Relaxed crystal structures

HfRh3 (Pm-3m), relaxed in PBE:
{"group": "Pm-3m", "cell": {"a": 3.946}, "sites": [["Hf", "1a", 0, 0, 0], ["Rh", "3c", 0, 0.5, 0.5]]}

Pt3Al (Pm-3m), relaxed in PBE:
{"group": "Pm-3m", "cell": {"a": 3.919}, "sites": [["Al", "1a", 0, 0, 0], ["Pt", "3c", 0, 0.5, 0.5]]}

ScPt3 (Pm-3m), relaxed in PBE:
{"group": "Pm-3m", "cell": {"a": 4.005}, "sites": [["Sc", "1a", 0, 0, 0], ["Pt", "3c", 0, 0.5, 0.5]]}

Pt3Sn (Pm-3m), relaxed in PBE:
{"group": "Pm-3m", "cell": {"a": 4.061}, "sites": [["Sn", "1a", 0, 0, 0], ["Pt", "3c", 0, 0.5, 0.5]]}

MgPt3 (Pm-3m), relaxed in PBE:
{"group": "Pm-3m", "cell": {"a": 3.961}, "sites": [["Mg", "1a", 0, 0, 0], ["Pt", "3c", 0, 0.5, 0.5]]}

ScRh3 (Pm-3m), relaxed in PBE:
{"group": "Pm-3m", "cell": {"a": 3.926}, "sites": [["Sc", "1a", 0, 0, 0], ["Rh", "3c", 0, 0.5, 0.5]]}

TaPt3 (Pm-3m), relaxed in PBE:
{"group": "Pm-3m", "cell": {"a": 3.998}, "sites": [["Ta", "1a", 0, 0, 0], ["Pt", "3c", 0, 0.5, 0.5]]}

TiPt3 (Pm-3m), relaxed in PBE:
{"group": "Pm-3m", "cell": {"a": 3.948}, "sites": [["Ti", "1a", 0, 0, 0], ["Pt", "3c", 0, 0.5, 0.5]]}

LuIr3 (Pm-3m), relaxed in PBE:
{"group": "Pm-3m", "cell": {"a": 4.018}, "sites": [["Lu", "1a", 0, 0, 0], ["Ir", "3c", 0, 0.5, 0.5]]}

CePt3 (Pm-3m), relaxed in PBE:
{"group": "Pm-3m", "cell": {"a": 4.171}, "sites": [["Ce", "1a", 0, 0, 0], ["Pt", "3c", 0, 0.5, 0.5]]}

Ti3Ir (Pm-3m), relaxed in PBE:
{"group": "Pm-3m", "cell": {"a": 4.005}, "sites": [["Ir", "1a", 0, 0, 0], ["Ti", "3c", 0, 0.5, 0.5]]}

Pt3Ga (Pm-3m), relaxed in PBE:
{"group": "Pm-3m", "cell": {"a": 3.942}, "sites": [["Ga", "1a", 0, 0, 0], ["Pt", "3c", 0, 0.5, 0.5]]}
